Relaxed structures: Fm-3m SrO(100) on Pm-3m SrZrO3(100)

5 cells of SrO(100) on 4 of SrZrO3(100), with [031] along [010]; the film is strained by +1.7% and +1.7% in the plane and −0.6% along its normal. The learned potential PET-MAD placed the film on the substrate, for up to three pairs of terminations. DFT then relaxed up to 6 Å on each side of the interface, with the rest of the substrate held and the rest of the film rigid, and the same atoms of each slab alone.

The interface (95 O, 55 Sr and 20 Zr atoms), relaxed in r2SCAN+rVV10:
170
Lattice="8.2797 0 0 0 8.2797 0 0 0 50.4" pbc="T T F"
O 2.052 2.053 7.008
O 6.191 2.053 7.008
O 2.052 6.193 7.008
O 6.191 6.193 7.008
Sr 0.012 0.011 7.319
Sr 4.152 0.011 7.319
Sr 0.012 4.151 7.319
Sr 4.152 4.151 7.319
Zr 2.069 2.069 9.033
Zr 6.209 2.069 9.033
Zr 2.069 6.209 9.033
Zr 6.209 6.209 9.033
O 4.137 2.063 9.09
O 8.277 2.063 9.09
O 2.067 4.137 9.09
O 6.207 4.137 9.09
O 4.137 6.203 9.09
O 8.277 6.203 9.09
O 2.067 8.277 9.09
O 6.207 8.277 9.09
O 2.069 2.069 11.165
O 6.209 2.069 11.165
Sr 0 4.137 11.226
Sr 4.14 4.137 11.226
O 2.069 6.209 11.165
O 6.209 6.209 11.165
Sr 0 8.277 11.226
Sr 4.14 8.277 11.226
O 2.07 0 13.221
O 6.21 0 13.221
O 0 2.07 13.221
Zr 2.07 2.07 13.221
O 4.14 2.07 13.221
Zr 6.21 2.07 13.221
O 2.07 4.14 13.221
O 6.21 4.14 13.221
O 0 6.21 13.221
Zr 2.07 6.21 13.221
O 4.14 6.21 13.221
Zr 6.21 6.21 13.221
Sr 0 0 15.291
Sr 4.14 0 15.291
O 2.07 2.07 15.291
O 6.21 2.07 15.291
Sr 0 4.14 15.291
Sr 4.14 4.14 15.291
O 2.07 6.21 15.291
O 6.21 6.21 15.291
O 2.07 0 17.361
O 6.21 0 17.361
O 0 2.07 17.361
Zr 2.07 2.07 17.361
O 4.14 2.07 17.361
Zr 6.21 2.07 17.361
O 2.07 4.14 17.361
O 6.21 4.14 17.361
O 0 6.21 17.361
Zr 2.07 6.21 17.361
O 4.14 6.21 17.361
Zr 6.21 6.21 17.361
Sr 0 0 19.431
Sr 4.14 0 19.431
O 2.07 2.07 19.431
O 6.21 2.07 19.431
Sr 0 4.14 19.431
Sr 4.14 4.14 19.431
O 2.07 6.21 19.431
O 6.21 6.21 19.431
O 8.247 1.603 21.434
O 1.615 4.122 21.375
O 6.67 4.159 21.383
O 0.035 6.677 21.436
Zr 2.034 2.079 21.485
Zr 6.21 2.101 21.485
O 4.111 2.489 21.543
O 4.171 5.791 21.546
Zr 2.065 6.179 21.487
Zr 6.242 6.198 21.487
O 5.802 0.017 21.57
O 2.481 8.263 21.572
Sr 8.267 0.009 23.499
O 1.769 2.162 23.544
O 6.225 2.421 23.545
O 2.064 5.84 23.547
O 6.523 6.143 23.548
Sr 4.139 8.274 23.544
Sr 4.119 4.124 23.603
Sr 8.277 4.139 23.625
O 6.303 0.136 25.276
O 4.03 1.779 25.34
O 1.976 8.144 25.251
O 4.251 6.503 25.353
Zr 1.931 1.875 25.558
Zr 6.029 2.207 25.562
Zr 2.248 6.072 25.564
Zr 6.348 6.4 25.56
O 8.153 2.173 25.741
O 2.321 3.99 25.717
O 5.962 4.288 25.71
O 0.129 6.103 25.751
Sr 4.142 8.277 27.373
O 1.971 1.382 27.773
O 5.542 2.16 27.785
O 2.733 6.115 27.788
O 6.308 6.892 27.787
Sr 7.858 1.714 28.131
Sr 2.403 3.715 28.136
Sr 5.864 4.557 28.133
Sr 0.415 6.541 28.14
O 8.274 4.13 28.455
Sr 1.752 0.841 30.597
O 7.496 1.57 30.648
Sr 4.987 2.379 30.594
O 2.561 3.345 30.648
O 5.711 4.916 30.648
Sr 3.286 5.887 30.595
Sr 6.521 7.423 30.594
O 0.78 6.691 30.651
O 4.137 8.273 30.695
Sr 8.274 4.128 30.766
O 1.653 0.82 33.181
Sr 7.449 1.648 33.181
O 4.965 2.476 33.181
Sr 2.481 3.304 33.181
O 8.277 4.132 33.181
Sr 5.793 4.96 33.181
O 3.309 5.788 33.181
Sr 0.825 6.616 33.181
O 6.621 7.444 33.181
Sr 4.137 8.271 33.181
Sr 1.653 0.82 35.739
O 7.449 1.648 35.739
Sr 4.965 2.476 35.739
O 2.481 3.304 35.739
Sr 8.277 4.132 35.739
O 5.793 4.96 35.739
Sr 3.309 5.788 35.739
O 0.825 6.616 35.739
Sr 6.621 7.444 35.739
O 4.137 8.271 35.739
O 1.653 0.82 38.297
Sr 7.449 1.648 38.297
O 4.965 2.476 38.297
Sr 2.481 3.304 38.297
O 8.277 4.132 38.297
Sr 5.793 4.96 38.297
O 3.309 5.788 38.297
Sr 0.825 6.616 38.297
O 6.621 7.444 38.297
Sr 4.137 8.271 38.297
Sr 1.654 0.821 40.856
O 7.445 1.646 40.859
Sr 4.966 2.477 40.856
O 2.477 3.302 40.859
Sr 8.278 4.133 40.856
O 5.789 4.958 40.859
Sr 3.31 5.789 40.856
O 0.821 6.614 40.859
Sr 6.622 7.445 40.856
O 4.133 8.27 40.859
O 1.651 0.812 43.318
O 4.963 2.468 43.318
O 8.275 4.124 43.318
O 3.307 5.78 43.318
O 6.619 7.436 43.318
Sr 7.447 1.646 43.378
Sr 2.479 3.302 43.378
Sr 5.791 4.958 43.378
Sr 0.823 6.614 43.378
Sr 4.135 8.27 43.378

The strained slab of Fm-3m SrO(100) alone (35 O and 35 Sr atoms), relaxed in r2SCAN+rVV10:
70
Lattice="8.2797 0 0 0 8.2797 0 0 0 28.8" pbc="T T F"
O 1.653 0.815 6.826
Sr 7.449 1.646 6.773
O 4.965 2.471 6.826
Sr 2.481 3.302 6.773
O 8.277 4.127 6.826
Sr 5.793 4.958 6.773
O 3.309 5.783 6.826
Sr 0.825 6.614 6.773
O 6.621 7.439 6.826
Sr 4.137 8.27 6.773
Sr 1.653 0.818 9.293
O 7.449 1.646 9.268
Sr 4.965 2.474 9.293
O 2.481 3.302 9.268
Sr 8.277 4.13 9.293
O 5.793 4.958 9.268
Sr 3.309 5.786 9.293
O 0.825 6.614 9.268
Sr 6.621 7.442 9.293
O 4.137 8.27 9.268
O 1.654 0.819 11.842
Sr 7.45 1.647 11.842
O 4.966 2.475 11.842
Sr 2.482 3.303 11.842
O 8.278 4.13 11.842
Sr 5.794 4.958 11.842
O 3.31 5.786 11.842
Sr 0.826 6.614 11.842
O 6.622 7.442 11.842
Sr 4.138 8.27 11.842
Sr 1.654 0.819 14.4
O 7.45 1.647 14.4
Sr 4.966 2.475 14.4
O 2.482 3.303 14.4
Sr 8.278 4.13 14.4
O 5.794 4.958 14.4
Sr 3.31 5.786 14.4
O 0.826 6.614 14.4
Sr 6.622 7.442 14.4
O 4.138 8.27 14.4
O 1.654 0.819 16.958
Sr 7.45 1.647 16.958
O 4.966 2.475 16.958
Sr 2.482 3.303 16.958
O 8.278 4.13 16.958
Sr 5.794 4.958 16.958
O 3.31 5.786 16.958
Sr 0.826 6.614 16.958
O 6.622 7.442 16.958
Sr 4.138 8.27 16.958
Sr 1.655 0.82 19.517
O 7.446 1.645 19.52
Sr 4.967 2.476 19.517
O 2.478 3.301 19.52
Sr -0.001 4.132 19.517
O 5.79 4.957 19.52
Sr 3.311 5.788 19.517
O 0.822 6.613 19.52
Sr 6.623 7.444 19.517
O 4.134 8.269 19.52
O 1.652 0.811 21.979
Sr 7.448 1.645 22.039
O 4.964 2.467 21.979
Sr 2.48 3.3 22.039
O 8.276 4.123 21.979
Sr 5.792 4.957 22.039
O 3.308 5.779 21.979
Sr 0.825 6.612 22.039
O 6.62 7.435 21.979
Sr 4.136 8.268 22.039

The interface (95 O, 55 Sr and 20 Zr atoms), relaxed in r2SCAN+rVV10:
170
Lattice="8.2797 0 0 0 8.2797 0 0 0 50.4" pbc="T T F"
O 0.002 2.064 7.088
Zr 2.068 2.065 7.074
O 4.141 2.064 7.088
Zr 6.207 2.065 7.074
O 2.075 4.136 7.087
O 6.215 4.136 7.087
O 0.002 6.204 7.088
Zr 2.068 6.205 7.074
O 4.141 6.204 7.088
Zr 6.207 6.205 7.074
O 2.075 8.276 7.087
O 6.215 8.276 7.087
Sr 4.132 4.134 8.908
Sr 8.272 4.134 8.908
Sr 4.132 8.274 8.908
Sr 8.272 8.274 8.908
O 2.075 2.068 9.028
O 6.215 2.068 9.028
O 2.075 6.208 9.028
O 6.215 6.208 9.028
O 0.004 2.07 11.114
Zr 2.071 2.069 11.119
O 4.144 2.07 11.114
Zr 6.21 2.069 11.119
O 2.084 4.139 11.116
O 6.224 4.139 11.116
O 0.004 6.21 11.114
Zr 2.071 6.209 11.119
O 4.144 6.21 11.114
Zr 6.21 6.209 11.119
O 2.084 8.279 11.116
O 6.224 8.279 11.116
Sr 0 0 13.165
Sr 4.14 0 13.165
O 2.07 2.07 13.165
O 6.21 2.07 13.165
Sr 0 4.14 13.165
Sr 4.14 4.14 13.165
O 2.07 6.21 13.165
O 6.21 6.21 13.165
O 2.07 0 15.235
O 6.21 0 15.235
O 0 2.07 15.235
Zr 2.07 2.07 15.235
O 4.14 2.07 15.235
Zr 6.21 2.07 15.235
O 2.07 4.14 15.235
O 6.21 4.14 15.235
O 0 6.21 15.235
Zr 2.07 6.21 15.235
O 4.14 6.21 15.235
Zr 6.21 6.21 15.235
Sr 0 0 17.305
Sr 4.14 0 17.305
O 2.07 2.07 17.305
O 6.21 2.07 17.305
Sr 0 4.14 17.305
Sr 4.14 4.14 17.305
O 2.07 6.21 17.305
O 6.21 6.21 17.305
O 2.07 0 19.375
O 6.21 0 19.375
O 0 2.07 19.375
Zr 2.07 2.07 19.375
O 4.14 2.07 19.375
Zr 6.21 2.07 19.375
O 2.07 4.14 19.375
O 6.21 4.14 19.375
O 0 6.21 19.375
Zr 2.07 6.21 19.375
O 4.14 6.21 19.375
Zr 6.21 6.21 19.375
Sr 8.17 0.047 21.442
O 1.742 2.092 21.438
O 6.359 2.236 21.442
Sr 8.232 4.136 21.414
Sr 4.234 4.238 21.359
O 2.263 6.052 21.447
Sr 4.147 8.113 21.371
O 6.217 6.197 21.458
O 5.745 0.052 23.252
O 4.048 2.474 23.251
O 2.48 8.227 23.347
Zr 2.036 1.964 23.433
O 0.103 6.602 23.396
Zr 6.096 2.065 23.484
O 4.241 5.717 23.512
Zr 2.15 6.115 23.512
O 6.702 4.168 23.585
Zr 6.294 6.222 23.621
O 8.199 1.617 23.727
O 1.688 4.069 23.732
Sr 4.223 0.112 25.341
Sr 3.718 3.968 25.355
Sr 0.461 7.968 25.446
O 2.124 1.811 25.538
O 5.742 2.292 25.522
Sr 8.142 3.363 25.462
O 6.428 6.906 25.533
O 2.44 6.364 25.556
O 4.32 0.441 27.986
Sr 1.94 1.547 28.006
O 7.879 2.534 27.951
Sr 5.386 2.98 28.019
O 2.859 3.929 27.983
Sr 3.378 6.35 27.985
Sr 6.64 7.784 27.971
O 0.864 7.368 28.056
Sr 0.228 4.902 28.234
O 6.042 5.4 28.239
Sr 7.695 2.231 30.544
O 6.801 8.043 30.547
Sr 4.348 0.568 30.561
O 1.884 1.455 30.586
O 5.218 3.008 30.572
Sr 2.753 3.896 30.567
O 0.254 4.759 30.591
Sr 5.957 5.534 30.621
O 3.47 6.383 30.556
Sr 1.022 7.297 30.583
O 4.357 0.592 33.123
Sr 1.873 1.42 33.123
O 7.668 2.248 33.123
Sr 5.185 3.076 33.123
O 2.701 3.904 33.123
Sr 0.217 4.732 33.123
O 6.013 5.56 33.123
Sr 3.529 6.388 33.123
O 1.045 7.216 33.123
Sr 6.84 8.044 33.123
Sr 4.357 0.592 35.681
O 1.873 1.42 35.681
Sr 7.668 2.248 35.681
O 5.185 3.076 35.681
Sr 2.701 3.904 35.681
O 0.217 4.732 35.681
Sr 6.013 5.56 35.681
O 3.529 6.388 35.681
Sr 1.045 7.216 35.681
O 6.84 8.044 35.681
O 4.357 0.592 38.239
Sr 1.873 1.42 38.239
O 7.668 2.248 38.239
Sr 5.185 3.076 38.239
O 2.701 3.904 38.239
Sr 0.217 4.732 38.239
O 6.013 5.56 38.239
Sr 3.529 6.388 38.239
O 1.045 7.216 38.239
Sr 6.84 8.044 38.239
Sr 4.358 0.593 40.798
O 1.869 1.418 40.801
Sr 7.669 2.249 40.798
O 5.18 3.074 40.801
Sr 2.702 3.905 40.798
O 0.213 4.73 40.801
Sr 6.013 5.561 40.798
O 3.525 6.386 40.801
Sr 1.046 7.217 40.798
O 6.837 8.042 40.801
O 4.355 0.584 43.26
Sr 1.871 1.418 43.32
O 7.667 2.24 43.26
Sr 5.183 3.074 43.32
O 2.699 3.896 43.26
Sr 0.215 4.73 43.32
O 6.011 5.552 43.26
Sr 3.527 6.386 43.32
O 1.043 7.208 43.26
Sr 6.839 8.042 43.32
